Relaxed point defects in Ca4MgAu (F-43m)

Each is one defect in a periodic cell, named by the atoms that it adds and removes. Nearby atoms may have rearranged, and its site needn't be the most stable one. Unless it was free, the lattice is the bulk crystal's, which may come from another functional.

One Mg vacancy (Au8Ca32Mg7), relaxed in r2SCAN:
47
Lattice="7.3167 0 7.3167 0 -7.3167 -7.3167 29.2668 0 0" pbc="T T T"
Ca 19.18 -7.315 -7.307
Ca 1.425 -5.892 -5.873
Au 13.032 -5.749 -5.673
Mg 19.423 -4.784 -4.779
Ca 21.963 -7.304 -4.484
Ca 10.925 -6.463 -3.691
Ca 25.632 -6.495 -3.651
Ca 8.17 -3.708 -3.691
Ca 28.446 -3.66 -3.65
Ca 14.636 -7.314 -2.856
Ca 29.276 -7.308 -2.759
Mg 2.552 -4.765 -2.514
Mg 17.16 -4.79 -2.531
Mg 19.426 -2.524 -2.517
Au 8.929 -5.704 -1.58
Au 23.547 -5.72 -1.625
Au 27.633 -1.633 -1.573
Ca 5.907 -5.949 -1.433
Ca 20.52 -5.884 -1.4
Ca 16.066 -1.43 -1.4
Ca 10.981 -3.653 -0.838
Ca 25.595 -3.672 -0.8
Ca 11.788 -7.306 0.005
Ca 14.621 -4.561 -0.022
Ca 29.264 -4.513 0.012
Ca 7.327 -2.845 0.005
Ca 21.952 -2.77 0.01
Ca 24.754 -0.003 0.012
Ca 18.288 -3.662 0.825
Ca 32.897 -3.686 0.857
Ca 23.371 -5.896 1.403
Ca 13.197 -1.436 1.359
Ca 27.866 -1.401 1.446
Au 34.989 -5.672 1.575
Au 16.201 -1.601 1.644
Au 30.911 -1.594 1.575
Mg 12.105 -4.778 2.538
Mg 9.856 -2.528 2.538
Mg 24.483 -2.527 2.538
Ca 7.295 -0.022 2.737
Ca 21.136 -3.663 3.648
Ca 18.287 -0.814 3.648
Ca 30.089 -3.634 3.665
Ca 32.924 -0.821 3.667
Au 20.359 -1.591 5.669
Ca 8.684 -1.41 5.884
Ca 17.389 -0.012 7.295
